Relaxed structures: P212121 As2O5(100) on F-43m ZrCoBi(100)

1 cell of As2O5(100) on 4 of ZrCoBi(100), with [010] along [01-1]; the film is strained by +2.9% and +0.8% in the plane and −1.3% along its normal. The learned potential PET-MAD placed the film on the substrate, for up to three pairs of terminations. DFT then relaxed up to 6 Å on each side of the interface, with the rest of the substrate held and the rest of the film rigid, and the same atoms of each slab alone.

The interface (32 As, 32 Bi, 32 Co, 80 O and 32 Zr atoms), relaxed in r2SCAN+rVV10:
208
Lattice="0 8.7221 0 -8.7221 0 0 0 0 57.6" pbc="T T F"
Co -4.36 2.189 6.62
Co -8.721 6.55 6.62
Bi 0.001 0.213 7.608
Bi -8.72 4.162 7.609
Bi -4.36 4.574 7.608
Bi -4.359 8.523 7.609
Zr -6.335 2.188 7.96
Zr -2.384 2.189 7.959
Zr -1.974 6.549 7.96
Zr -6.745 6.55 7.959
Co -6.539 0.005 9.364
Co -2.176 0.006 9.365
Co -6.537 4.367 9.365
Co -2.178 4.366 9.364
Zr -4.36 0.011 10.825
Zr -8.721 4.372 10.825
Zr -4.361 4.358 10.823
Zr 0 8.719 10.823
Bi -6.547 2.185 10.93
Bi -2.176 2.185 10.93
Bi -6.537 6.546 10.93
Bi -2.186 6.546 10.93
Co -4.361 2.18 12.42
Co 0 2.18 12.42
Co -4.361 6.542 12.42
Co 0 6.542 12.42
Bi -4.361 0 13.962
Bi 0 0 13.962
Zr -6.542 2.18 13.962
Zr -2.18 2.18 13.962
Bi -4.361 4.361 13.962
Bi 0 4.361 13.962
Zr -6.542 6.542 13.962
Zr -2.18 6.542 13.962
Co -6.542 0 15.504
Co -2.18 0 15.504
Co -6.542 4.361 15.504
Co -2.18 4.361 15.504
Zr -4.361 0 17.046
Zr 0 0 17.046
Bi -6.542 2.18 17.046
Bi -2.18 2.18 17.046
Zr -4.361 4.361 17.046
Zr 0 4.361 17.046
Bi -6.542 6.542 17.046
Bi -2.18 6.542 17.046
Co -4.361 2.18 18.588
Co 0 2.18 18.588
Co -4.361 6.542 18.588
Co 0 6.542 18.588
Bi -4.361 0 20.129
Bi 0 0 20.129
Zr -6.542 2.18 20.129
Zr -2.18 2.18 20.129
Bi -4.361 4.361 20.129
Bi 0 4.361 20.129
Zr -6.542 6.542 20.129
Zr -2.18 6.542 20.129
Co -6.542 0 21.671
Co -2.18 0 21.671
Co -6.542 4.361 21.671
Co -2.18 4.361 21.671
Zr -4.361 0 23.213
Zr 0 0 23.213
Bi -6.542 2.18 23.213
Bi -2.18 2.18 23.213
Zr -4.361 4.361 23.213
Zr 0 4.361 23.213
Bi -6.542 6.542 23.213
Bi -2.18 6.542 23.213
Co -4.361 2.18 24.755
Co 0 2.18 24.755
Co -4.361 6.542 24.755
Co 0 6.542 24.755
Zr -6.52 6.545 26.193
Bi -4.355 0.015 26.339
Zr -6.559 2.172 26.266
Zr -2.159 2.173 26.319
Bi -4.343 4.343 26.297
Bi -0.006 4.369 26.328
Zr -2.191 6.548 26.328
Bi -0.011 8.712 26.331
Co -6.584 0.045 27.832
Co -6.521 4.316 27.8
Co -2.185 4.38 27.883
Co -2.152 8.72 27.91
Bi -6.556 6.53 29.128
Bi -6.496 2.192 29.355
Zr -4.398 4.348 29.396
Zr -4.31 0.114 29.543
Bi -2.123 2.212 29.45
Zr -8.68 4.418 29.509
Bi -2.243 6.533 29.463
Zr -8.674 8.711 29.522
Co -4.635 6.468 30.774
Co -8.604 2.297 30.939
O -4.141 8.327 31.335
O -8.298 8.013 31.436
O -8.557 5.183 31.494
O -7.179 2.411 32.237
O -6.119 6.412 32.223
As -7.792 6.559 32.165
As -2.197 4.036 32.556
O -0.935 2.662 32.828
O -3.601 3.289 33.464
As -8.058 2.8 33.603
O -8.465 6.825 33.731
As -4.914 8.264 33.711
O -1.74 5.186 33.753
O -7.834 4.398 34.126
O -3.542 0.68 34.344
O -4.069 6.826 34.492
O -7.988 1.625 34.811
As -3.836 2.277 34.817
As -0.36 5.569 34.877
O -6.102 8.566 35.021
O -5.513 2.47 35.078
O -1.442 6.874 35.629
As -3.118 6.663 35.901
As -6.58 1.236 36.006
O -0.832 4.219 35.955
O -7.718 6.056 35.995
O -2.744 2.51 36.068
O -3.417 5.023 36.293
O -7.851 0.189 36.817
O -7.124 2.732 36.924
O -3.432 7.87 37.03
As -2.165 3.952 37.131
O -5.265 0.979 37.206
As -7.541 7.266 37.155
O -5.877 7.044 37.445
O -1.118 2.675 37.934
As -8.17 2.895 38.24
O -1.718 5.324 38.168
As -4.81 8.297 38.246
O -3.57 3.524 38.273
O -8.603 7.096 38.441
O -7.887 4.54 38.63
O -3.524 0.657 39.026
O -4.238 6.819 39.216
O -7.931 1.674 39.38
As -3.807 2.302 39.414
As -0.453 5.619 39.411
O -6.077 8.593 39.488
O -5.478 2.519 39.717
O -1.511 6.883 40.224
As -6.54 1.258 40.533
O -0.91 4.229 40.455
As -3.181 6.662 40.528
O -7.783 6.034 40.563
O -2.749 2.461 40.725
O -3.467 5.017 40.917
O -7.827 0.178 41.315
O -7.113 2.736 41.503
As -2.179 3.938 41.696
As -7.546 7.255 41.704
O -3.418 7.883 41.667
O -5.274 0.961 41.774
O -5.875 7.037 42.008
O -1.118 2.675 42.51
O -1.718 5.324 42.744
As -8.17 2.895 42.815
O -3.57 3.524 42.849
As -4.81 8.297 42.821
O -8.603 7.096 43.017
O -7.887 4.54 43.206
O -3.524 0.657 43.602
O -4.238 6.819 43.791
O -7.931 1.674 43.955
As -3.807 2.302 43.989
As -0.453 5.619 43.987
O -6.077 8.593 44.063
O -5.478 2.519 44.293
O -1.511 6.883 44.8
O -0.902 4.23 45.04
As -6.514 1.264 45.123
As -3.179 6.659 45.094
O -7.781 6.018 45.207
O -2.734 2.445 45.28
O -3.473 5.003 45.417
O -7.765 0.156 45.936
O -7.137 2.757 46.175
As -2.227 3.917 46.236
O -3.331 7.903 46.216
O -5.211 0.983 46.296
As -7.358 7.252 46.257
O -5.707 7.046 46.532
O -1.112 2.747 47.133
O -1.763 5.455 47.149
O -3.53 3.537 47.428
As -4.675 8.36 47.399
As -8.183 2.964 47.484
O -8.144 7.028 47.759
O -3.445 0.738 48.114
O -8.033 4.579 48.059
As -0.625 5.88 48.326
O -4.105 6.962 48.457
O -6.023 8.669 48.551
As -3.568 2.366 48.722
O -7.893 1.899 48.753
O -1.41 7.408 48.892
O -5.287 2.546 49.016
As -6.389 1.27 49.637
As -2.927 7.152 49.705
O -1.134 5.091 49.868
O -2.569 2.554 49.959
O -2.535 5.389 50.033
O -3.375 8.046 50.955

The strained slab of P212121 As2O5(100) alone (32 As and 80 O atoms), relaxed in r2SCAN+rVV10:
112
Lattice="0 8.7221 0 -8.7221 0 0 0 0 33.6" pbc="T T F"
O -2.324 4.003 6.938
O -8.645 6.218 6.911
As -0.542 7.122 8.073
O -5.102 8.086 8.113
O -6.963 2.382 8.169
O -1.635 8.288 8.216
As -2.037 3.82 8.486
O -0.98 2.59 9.109
As -7.947 2.773 9.364
O -3.546 3.36 9.355
O -1.637 5.261 9.379
O -8.423 6.885 9.619
As -4.778 8.266 9.654
O -7.815 4.412 9.91
O -3.503 0.691 10.166
O -4.054 6.815 10.364
As -0.282 5.552 10.638
O -7.931 1.682 10.714
As -3.8 2.305 10.654
O -6.066 8.567 10.752
O -5.456 2.493 10.936
O -1.433 6.842 11.452
O -0.862 4.218 11.713
As -6.568 1.261 11.791
O -7.686 6.01 11.835
As -3.072 6.642 11.765
O -2.727 2.475 11.927
O -3.42 5.008 12.12
O -7.792 0.16 12.604
O -7.045 2.734 12.798
As -2.137 3.947 12.93
O -3.404 7.87 12.864
O -5.235 0.951 12.983
As -7.51 7.242 12.961
O -5.844 7.035 13.262
O -1.097 2.678 13.745
O -1.697 5.327 13.979
As -8.149 2.897 14.05
O -3.548 3.527 14.084
As -4.788 8.3 14.056
O -8.582 7.099 14.252
O -7.866 4.542 14.441
O -3.503 0.66 14.837
O -4.216 6.822 15.027
O -7.91 1.677 15.191
As -3.785 2.305 15.225
As -0.431 5.621 15.222
O -6.056 8.595 15.299
O -5.456 2.522 15.528
O -1.49 6.886 16.035
As -6.519 1.261 16.343
O -0.889 4.231 16.266
As -3.16 6.664 16.339
O -7.762 6.036 16.374
O -2.727 2.463 16.536
O -3.446 5.019 16.728
O -7.805 0.181 17.126
O -7.091 2.738 17.314
As -2.157 3.941 17.507
As -7.524 7.258 17.515
O -3.397 7.886 17.478
O -5.252 0.963 17.585
O -5.854 7.04 17.819
O -1.097 2.678 18.321
As -8.149 2.897 18.626
O -1.697 5.327 18.555
As -4.788 8.3 18.632
O -3.548 3.527 18.66
O -8.582 7.099 18.828
O -7.866 4.542 19.017
O -3.503 0.66 19.413
O -4.216 6.822 19.602
O -7.91 1.677 19.766
As -3.785 2.305 19.8
As -0.431 5.621 19.798
O -6.056 8.595 19.874
O -5.456 2.522 20.104
O -1.49 6.886 20.611
As -6.492 1.267 20.934
O -0.88 4.233 20.851
As -3.158 6.662 20.905
O -7.76 6.02 21.018
O -2.713 2.448 21.091
O -3.452 5.005 21.228
O -7.744 0.159 21.747
O -7.115 2.76 21.986
As -2.205 3.919 22.047
O -3.309 7.905 22.027
O -5.19 0.986 22.107
As -7.337 7.254 22.068
O -5.685 7.049 22.343
O -1.09 2.75 22.945
O -1.742 5.457 22.96
O -3.509 3.54 23.238
As -4.654 8.362 23.21
As -8.161 2.967 23.295
O -8.122 7.031 23.57
O -3.423 0.741 23.924
O -8.012 4.582 23.87
As -0.604 5.883 24.137
O -4.084 6.964 24.268
O -6.002 8.671 24.362
As -3.546 2.368 24.533
O -7.871 1.902 24.564
O -1.388 7.411 24.703
O -5.266 2.548 24.827
As -6.367 1.273 25.448
As -2.906 7.154 25.516
O -1.113 5.094 25.679
O -2.547 2.556 25.77
O -2.514 5.391 25.844
O -3.353 8.048 26.766

The interface (32 As, 32 Bi, 32 Co, 80 O and 32 Zr atoms), relaxed in r2SCAN+rVV10:
208
Lattice="0 8.7221 0 -8.7221 0 0 0 0 57.6" pbc="T T F"
Co -4.36 2.189 6.606
Co -8.721 6.55 6.606
Bi 0.001 0.213 7.594
Bi -8.72 4.162 7.595
Bi -4.36 4.574 7.594
Bi -4.359 8.523 7.595
Zr -6.335 2.188 7.946
Zr -2.384 2.189 7.945
Zr -1.974 6.549 7.946
Zr -6.745 6.55 7.945
Co -6.539 0.005 9.35
Co -2.176 0.006 9.351
Co -6.537 4.367 9.351
Co -2.178 4.366 9.35
Zr -4.36 0.011 10.811
Zr -8.721 4.372 10.811
Zr -4.361 4.358 10.809
Zr 0 8.719 10.809
Bi -6.547 2.185 10.916
Bi -2.176 2.185 10.916
Bi -6.537 6.546 10.916
Bi -2.186 6.546 10.916
Co -4.361 2.18 12.406
Co 0 2.18 12.406
Co -4.361 6.542 12.406
Co 0 6.542 12.406
Bi -4.361 0 13.948
Bi 0 0 13.948
Zr -6.542 2.18 13.948
Zr -2.18 2.18 13.948
Bi -4.361 4.361 13.948
Bi 0 4.361 13.948
Zr -6.542 6.542 13.948
Zr -2.18 6.542 13.948
Co -6.542 0 15.49
Co -2.18 0 15.49
Co -6.542 4.361 15.49
Co -2.18 4.361 15.49
Zr -4.361 0 17.032
Zr 0 0 17.032
Bi -6.542 2.18 17.032
Bi -2.18 2.18 17.032
Zr -4.361 4.361 17.032
Zr 0 4.361 17.032
Bi -6.542 6.542 17.032
Bi -2.18 6.542 17.032
Co -4.361 2.18 18.573
Co 0 2.18 18.573
Co -4.361 6.542 18.573
Co 0 6.542 18.573
Bi -4.361 0 20.115
Bi 0 0 20.115
Zr -6.542 2.18 20.115
Zr -2.18 2.18 20.115
Bi -4.361 4.361 20.115
Bi 0 4.361 20.115
Zr -6.542 6.542 20.115
Zr -2.18 6.542 20.115
Co -6.542 0 21.657
Co -2.18 0 21.657
Co -6.542 4.361 21.657
Co -2.18 4.361 21.657
Zr -4.361 0 23.199
Zr 0 0 23.199
Bi -6.542 2.18 23.199
Bi -2.18 2.18 23.199
Zr -4.361 4.361 23.199
Zr 0 4.361 23.199
Bi -6.542 6.542 23.199
Bi -2.18 6.542 23.199
Co -4.361 2.18 24.741
Co 0 2.18 24.741
Co -4.361 6.542 24.741
Co 0 6.542 24.741
Zr -2.165 2.172 26.234
Zr -2.204 6.545 26.242
Bi -4.372 0.012 26.299
Zr -6.559 2.171 26.303
Bi -4.369 4.343 26.268
Bi -8.717 4.37 26.289
Zr -6.527 6.542 26.269
Bi -8.72 8.709 26.352
Co -2.204 4.366 27.765
Co -2.211 8.705 27.84
Co -6.523 0.002 27.871
Co -6.521 4.329 27.85
Bi -2.219 2.219 29.272
Zr -4.376 4.384 29.35
Bi -6.502 6.536 29.335
Bi -2.134 6.49 29.289
Zr -8.712 4.266 29.411
Zr -4.269 8.704 29.417
Bi -6.475 2.142 29.468
Zr -0.013 8.659 29.595
Co -4.346 6.549 30.716
Co -0.075 2.005 30.815
O -8.668 4.937 31.292
O -0.044 7.739 31.478
As -2.891 0.558 32.137
O -7.625 1.725 32.241
O -1.403 1.763 32.285
As -0.166 6.269 32.339
O -4.217 6.884 32.416
O -1.821 6.074 32.708
O -4.093 1.548 33.084
As -0.025 1.992 33.476
O -7.757 6.225 33.538
O -6.21 4.026 33.557
As -2.959 7.174 33.659
O -0.167 3.557 34.016
O -8.669 0.768 34.64
O -3.426 5.705 34.605
As -7.268 4.606 34.664
O -4.238 8.115 34.689
As -4.029 1.069 34.763
O -1.595 7.582 34.764
O -2.395 1.47 35.076
O -6.219 5.934 35.511
O -0.024 5.256 35.621
O -5.306 1.591 35.677
As -4.596 5.605 35.834
As -1.253 0.229 35.877
O -7.075 3.396 36.017
O -4.38 3.947 36.164
O -8.674 7.947 36.657
O -0.76 1.674 36.914
As -0.184 6.266 36.946
As -5.661 2.922 36.969
O -2.612 8.591 36.983
O -4.347 6.662 37.125
O -1.827 6.005 37.335
O -6.696 1.604 37.75
O -4.136 2.318 37.94
As -8.341 1.887 38.138
O -7.713 6.012 38.104
As -2.935 7.255 38.135
O -5.91 4.157 38.212
O -8.558 3.558 38.441
O -4.2 8.313 38.948
O -1.545 7.713 39.179
As -3.978 1.261 39.252
As -7.297 4.62 39.257
O -3.35 5.863 39.288
O -8.499 0.829 39.45
O -2.333 1.548 39.641
O -6.217 5.907 40.039
O -0.052 5.193 40.227
As -1.255 0.259 40.421
O -5.2 1.499 40.392
As -4.571 5.626 40.428
O -6.999 3.354 40.499
O -4.354 3.955 40.732
O -8.714 7.92 41.234
As -5.614 2.89 41.545
As -0.211 6.25 41.539
O -2.641 8.52 41.468
O -0.841 1.65 41.573
O -4.412 6.683 41.741
O -1.856 5.968 41.93
O -6.696 1.604 42.326
O -4.136 2.318 42.515
As -8.341 1.887 42.713
O -7.713 6.012 42.68
As -2.935 7.255 42.711
O -5.91 4.157 42.787
O -8.558 3.558 43.017
O -4.2 8.313 43.524
As -3.978 1.261 43.828
As -7.297 4.62 43.832
O -1.545 7.713 43.755
O -3.35 5.863 43.863
O -8.499 0.829 44.025
O -2.333 1.548 44.216
O -6.217 5.907 44.615
O -0.042 5.181 44.906
As -1.257 0.282 45.031
O -5.171 1.44 45.009
O -6.994 3.309 45.009
As -4.58 5.572 44.953
O -4.344 3.902 45.221
O -0.03 7.9 45.867
O -2.705 8.535 46.021
As -5.62 2.87 46.057
O -0.77 1.645 46.189
As -0.314 6.253 46.175
O -4.474 6.624 46.252
O -1.921 6.05 46.661
O -6.649 1.726 46.965
O -4.177 2.423 47.183
O -5.857 4.31 47.155
As -3.163 7.32 47.275
As -8.34 1.844 47.458
O -8.017 6.059 47.538
O -8.501 3.618 47.582
O -4.65 8.364 47.817
As -7.15 4.629 48.213
As -4.18 1.182 48.319
O -3.512 5.994 48.485
O -2.446 0.878 48.565
O -2.251 8.175 48.657
O -8.471 0.947 48.778
O -6.308 5.932 49.124
O -7.041 3.513 49.595
O -5.028 1.589 49.732
As -4.673 5.899 49.751
O -4.431 4.176 50.043
As -5.669 3.036 50.639
O -4.535 6.854 51.024

The strained slab of P212121 As2O5(100) alone (32 As and 80 O atoms), relaxed in r2SCAN+rVV10:
112
Lattice="0 8.7221 0 -8.7221 0 0 0 0 33.6" pbc="T T F"
O -0.154 4.925 6.842
As -1.328 0.079 7.182
O -0.084 7.655 7.735
O -0.666 1.528 8.072
As -0.327 5.936 8.07
O -2.696 8.322 8.222
O -1.965 5.907 8.688
O -4.124 2.16 9.019
O -6.824 2.26 9.221
O -6.619 3.686 9.165
O -7.898 5.874 9.35
As -8.553 1.958 9.491
As -2.805 7.202 9.595
O -0.316 3.493 9.984
O -4.149 8.217 10.24
As -3.992 1.272 10.343
O -3.68 5.779 10.267
As -7.547 4.535 10.533
O -8.551 0.705 10.617
O -1.511 7.531 10.656
O -2.298 1.395 10.831
O -6.306 5.798 11.162
O -5.149 1.464 11.614
O -0.138 5.202 11.573
As -4.695 5.583 11.63
As -1.273 0.252 11.741
O -7.083 3.306 11.775
O -4.407 3.937 11.937
O -8.709 7.943 12.576
O -0.817 1.676 12.789
As -5.633 2.829 12.756
As -0.233 6.278 12.847
O -2.639 8.534 12.798
O -4.415 6.651 12.898
O -1.878 5.968 13.185
O -6.704 1.568 13.576
O -4.144 2.282 13.765
O -7.721 5.976 13.929
As -8.349 1.851 13.963
O -5.917 4.121 14.037
As -2.943 7.219 13.961
O -8.566 3.522 14.267
O -4.208 8.277 14.774
O -1.553 7.677 15.005
As -3.986 1.226 15.078
As -7.305 4.585 15.082
O -3.358 5.827 15.113
O -8.507 0.793 15.275
O -2.341 1.512 15.466
O -6.225 5.871 15.865
O -0.06 5.157 16.052
As -1.263 0.223 16.246
O -5.208 1.463 16.217
O -7.007 3.318 16.324
As -4.579 5.59 16.254
O -4.362 3.92 16.557
O 0.001 7.885 17.059
O -2.649 8.485 17.293
O -0.849 1.614 17.399
As -5.622 2.854 17.371
As -0.219 6.214 17.365
O -4.42 6.647 17.567
O -1.864 5.932 17.755
O -6.704 1.568 18.151
O -4.144 2.282 18.341
As -8.349 1.851 18.539
O -7.721 5.976 18.505
As -2.943 7.219 18.537
O -5.917 4.121 18.613
O -8.566 3.522 18.842
O -4.208 8.277 19.35
O -1.553 7.677 19.58
As -3.986 1.226 19.654
As -7.305 4.585 19.658
O -3.358 5.827 19.689
O -8.507 0.793 19.851
O -2.341 1.512 20.042
O -6.225 5.871 20.441
O -0.05 5.145 20.732
O -5.179 1.405 20.834
O -7.002 3.273 20.835
As -4.588 5.537 20.779
As -1.265 0.246 20.857
O -4.352 3.867 21.046
O -0.038 7.864 21.692
O -2.713 8.499 21.847
As -5.628 2.834 21.883
O -0.778 1.61 22.014
As -0.322 6.218 22.001
O -4.482 6.589 22.077
O -1.929 6.015 22.486
O -6.657 1.69 22.79
O -4.185 2.387 23.009
O -5.865 4.274 22.98
As -3.171 7.284 23.101
As -8.348 1.808 23.284
O -8.509 3.582 23.408
O -8.025 6.024 23.363
O -4.658 8.329 23.642
As -7.158 4.593 24.039
As -4.188 1.146 24.144
O -3.52 5.958 24.311
O -2.454 0.843 24.39
O -2.259 8.14 24.483
O -8.479 0.911 24.603
O -6.316 5.896 24.95
O -7.049 3.477 25.421
O -5.036 1.553 25.558
As -4.681 5.863 25.577
O -4.439 4.14 25.869
As -5.677 3 26.465
O -4.543 6.819 26.85

The interface (32 As, 32 Bi, 32 Co, 80 O and 32 Zr atoms), relaxed in r2SCAN+rVV10:
208
Lattice="0 8.7221 0 -8.7221 0 0 0 0 60.48" pbc="T T F"
Co -4.36 2.189 7.898
Co -8.721 6.55 7.898
Bi 0.001 0.213 8.886
Bi -8.72 4.162 8.887
Bi -4.36 4.574 8.886
Bi -4.359 8.523 8.887
Zr -6.335 2.188 9.238
Zr -2.384 2.189 9.237
Zr -1.974 6.549 9.238
Zr -6.745 6.55 9.237
Co -6.539 0.005 10.643
Co -2.176 0.006 10.643
Co -6.537 4.367 10.643
Co -2.178 4.366 10.643
Zr -4.36 0.011 12.104
Zr -8.721 4.372 12.104
Zr -4.361 4.358 12.101
Zr 0 8.719 12.101
Bi -6.547 2.185 12.208
Bi -2.176 2.185 12.208
Bi -6.537 6.546 12.208
Bi -2.186 6.546 12.208
Co -4.361 2.18 13.698
Co 0 2.18 13.698
Co -4.361 6.542 13.698
Co 0 6.542 13.698
Bi -4.361 0 15.24
Bi 0 0 15.24
Zr -6.542 2.18 15.24
Zr -2.18 2.18 15.24
Bi -4.361 4.361 15.24
Bi 0 4.361 15.24
Zr -6.542 6.542 15.24
Zr -2.18 6.542 15.24
Co -6.542 0 16.782
Co -2.18 0 16.782
Co -6.542 4.361 16.782
Co -2.18 4.361 16.782
Zr -4.361 0 18.324
Zr 0 0 18.324
Bi -6.542 2.18 18.324
Bi -2.18 2.18 18.324
Zr -4.361 4.361 18.324
Zr 0 4.361 18.324
Bi -6.542 6.542 18.324
Bi -2.18 6.542 18.324
Co -4.361 2.18 19.866
Co 0 2.18 19.866
Co -4.361 6.542 19.866
Co 0 6.542 19.866
Bi -4.361 0 21.408
Bi 0 0 21.408
Zr -6.542 2.18 21.408
Zr -2.18 2.18 21.408
Bi -4.361 4.361 21.408
Bi 0 4.361 21.408
Zr -6.542 6.542 21.408
Zr -2.18 6.542 21.408
Co -6.542 0 22.95
Co -2.18 0 22.95
Co -6.542 4.361 22.95
Co -2.18 4.361 22.95
Zr -4.361 0 24.491
Zr 0 0 24.491
Bi -6.542 2.18 24.491
Bi -2.18 2.18 24.491
Zr -4.361 4.361 24.491
Zr 0 4.361 24.491
Bi -6.542 6.542 24.491
Bi -2.18 6.542 24.491
Co -4.361 2.18 26.033
Co 0 2.18 26.033
Co -4.361 6.542 26.033
Co 0 6.542 26.033
Zr -2.184 2.201 27.436
Zr -2.21 6.573 27.532
Bi -4.402 0.022 27.625
Bi -0.007 0.007 27.634
Bi -4.408 4.373 27.584
Bi -0.005 4.387 27.551
Zr -6.552 6.57 27.639
Zr -6.575 2.19 27.661
Co -2.204 4.47 29.004
Co -2.209 0.009 29.128
Co -6.579 0.046 29.224
Co -6.594 4.401 29.177
Bi -2.362 2.278 30.326
Zr -0.015 4.466 30.611
Bi -2.18 6.562 30.614
Zr -4.422 4.464 30.721
Bi -6.645 6.644 30.827
Zr -4.333 8.711 30.834
Zr -0.227 0.168 30.863
Bi -6.593 2.219 30.892
Co -0.395 2.603 32.065
Co -4.34 6.381 32.143
O -1.165 0.673 32.573
O -3.607 0.045 32.732
As -2.272 3.901 32.687
O -3.011 2.59 33.719
As -2.519 0.92 33.809
O -8.387 2.858 33.779
O -4.444 5.795 33.986
O -1.79 5.119 34.056
O -7.365 6.172 34.854
O -1.263 0.882 35.006
As -3.115 5.722 34.989
O -3.952 0.761 35.055
As -0.067 2.338 35.319
O -2.799 7.306 35.591
O -7.752 1.033 35.935
O -7.573 3.526 36.066
As -7.709 5.25 36.125
O -3.204 4.648 36.305
O -1.375 2.847 36.356
As -4.004 8.464 36.41
O -0.666 5.474 36.593
O -5.235 1.029 37.116
O -4.817 7.134 37.155
As -6.893 0.895 37.407
As -1.718 4.275 37.393
O -2.761 0.269 37.499
O -6.697 5.455 37.535
O -7.313 7.998 37.747
O -3.009 3.162 38.226
O -2.275 5.72 38.387
O -7.285 2.095 38.505
As -6.12 6.85 38.513
As -2.689 1.556 38.622
O -0.454 3.901 38.634
O -1.032 1.279 38.878
O -5.02 5.624 39.357
O -5.62 8.274 39.591
As -8.712 2.524 39.668
As -3.35 5.844 39.662
O -7.472 6.473 39.696
O -3.783 1.323 39.864
O -3.068 7.489 40.053
O -7.426 3.606 40.449
O -8.14 1.046 40.639
O -3.112 4.623 40.803
As -7.709 5.252 40.837
As -4.355 8.568 40.834
O -1.257 2.82 40.911
O -0.658 5.468 41.14
O -5.413 1.11 41.647
O -4.813 7.178 41.878
O -2.963 0.261 41.986
As -7.083 0.889 41.951
As -1.721 4.208 41.956
O -6.651 5.41 42.148
O -7.37 7.966 42.34
O -3.007 3.128 42.738
O -2.293 5.685 42.926
As -2.726 1.482 43.127
O -7.321 2.111 43.09
As -6.081 6.888 43.119
O -0.454 3.91 43.197
O -1.055 1.265 43.431
O -5.02 5.624 43.933
As -8.712 2.524 44.244
As -3.35 5.844 44.238
O -5.62 8.274 44.167
O -7.472 6.473 44.272
O -3.783 1.323 44.44
O -3.068 7.489 44.628
O -7.426 3.606 45.025
O -8.14 1.046 45.214
O -3.112 4.623 45.378
As -7.709 5.252 45.412
As -4.355 8.568 45.41
O -1.257 2.82 45.486
O -0.658 5.468 45.716
O -5.413 1.11 46.223
As -7.076 0.843 46.487
O -4.799 7.198 46.462
O -2.928 0.285 46.614
As -1.706 4.215 46.563
O -6.646 5.398 46.714
O -7.377 7.92 46.841
O -2.958 3.109 47.379
O -2.328 5.626 47.579
As -6.096 6.863 47.647
O -7.243 2.029 47.656
O -0.324 3.9 47.689
As -2.617 1.482 47.751
O -0.988 1.337 48.191
O -5.061 5.724 48.553
O -5.739 8.344 48.658
As -8.491 2.616 48.817
O -7.49 6.492 48.87
As -3.35 5.785 48.964
O -3.143 7.545 49.142
O -3.56 1.284 49.173
O -6.999 3.662 49.346
As -4.476 8.582 49.778
O -8.042 1.236 49.93
As -7.481 5.171 49.919
O -3.169 4.819 50.226
O -0.478 4.828 50.212
O -0.626 3.397 50.278
O -5.309 1.148 50.72
O -4.636 7.429 51.121
As -6.97 1.148 51.273
O -6.645 5.536 51.355
O -7.231 8.151 51.572
As -6.004 7.015 52.203
O -7.161 2.133 52.519

The strained slab of P212121 As2O5(100) alone (32 As and 80 O atoms), relaxed in r2SCAN+rVV10:
112
Lattice="0 8.7221 0 -8.7221 0 0 0 0 33.6" pbc="T T F"
O -2.989 0.385 6.885
As -1.802 4.276 7.158
O -3.032 3.127 7.739
O -2.462 5.755 7.996
As -2.776 1.413 8.09
O -0.434 3.85 8.225
O -1.121 1.419 8.643
O -7.694 6.466 9.106
O -5.012 6.491 9.115
O -5.182 7.925 9.092
O -3.846 1.358 9.441
As -3.296 6.146 9.429
As -0.285 2.708 9.573
O -2.805 7.653 10.002
O -8.073 1.292 10.166
O -7.682 3.75 10.22
As -7.887 5.509 10.372
O -3.306 4.824 10.479
As -4.299 8.698 10.536
O -1.551 2.962 10.691
O -0.875 5.577 10.785
O -5.515 1.252 11.181
As -7.146 1.099 11.598
O -3.043 0.553 11.702
As -1.908 4.441 11.694
O -4.85 7.404 11.657
O -6.863 5.672 11.757
O -7.488 8.191 11.956
O -3.192 3.388 12.505
O -2.459 5.904 12.631
O -7.473 2.283 12.739
As -6.244 7.081 12.762
As -2.89 1.747 12.86
O -0.61 4.106 12.879
O -1.227 1.49 13.135
O -5.202 5.83 13.614
O -5.802 8.48 13.848
As -0.172 2.73 13.925
As -3.532 6.05 13.919
O -7.653 6.679 13.953
O -3.965 1.529 14.121
O -3.249 7.695 14.31
O -7.608 3.812 14.706
O -8.322 1.252 14.895
As -4.536 0.051 15.091
O -3.293 4.829 15.059
As -7.891 5.458 15.093
O -1.439 3.026 15.167
O -0.84 5.674 15.397
O -5.595 1.316 15.904
O -4.994 7.384 16.135
O -3.145 0.467 16.243
As -7.265 1.095 16.208
As -1.902 4.414 16.212
O -6.833 5.616 16.405
O -7.551 8.172 16.596
O -3.188 3.333 16.995
O -2.474 5.891 17.182
O -7.502 2.316 17.347
As -2.908 1.688 17.384
As -6.262 7.093 17.376
O -0.635 4.116 17.454
O -1.237 1.47 17.687
O -5.202 5.83 18.189
O -5.802 8.48 18.423
As -0.172 2.73 18.501
As -3.532 6.05 18.495
O -7.653 6.679 18.529
O -3.965 1.529 18.697
O -3.249 7.695 18.885
O -7.608 3.812 19.281
O -8.322 1.252 19.471
O -3.293 4.829 19.635
As -4.536 0.051 19.666
O -1.439 3.026 19.743
As -7.891 5.458 19.669
O -0.84 5.674 19.972
O -5.595 1.316 20.48
As -7.258 1.049 20.744
O -4.981 7.404 20.719
As -1.887 4.421 20.82
O -3.11 0.49 20.87
O -6.827 5.604 20.971
O -7.559 8.126 21.098
O -3.14 3.315 21.636
O -2.509 5.832 21.836
O -7.425 2.234 21.913
O -0.506 4.106 21.946
As -6.278 7.069 21.904
As -2.798 1.688 22.008
O -1.17 1.543 22.448
O -5.242 5.93 22.81
O -5.921 8.55 22.914
As -8.673 2.822 23.074
O -7.672 6.698 23.127
As -3.531 5.991 23.22
O -3.742 1.49 23.43
O -3.324 7.75 23.399
O -7.181 3.868 23.603
As -4.657 0.066 24.035
O -8.224 1.441 24.186
As -7.663 5.377 24.176
O -0.807 3.603 24.535
O -3.351 5.025 24.483
O -0.66 5.034 24.468
O -5.49 1.354 24.977
O -4.818 7.635 25.378
As -7.151 1.354 25.53
O -6.827 5.742 25.612
O -7.413 8.357 25.829
As -6.185 7.221 26.459
O -7.343 2.339 26.776
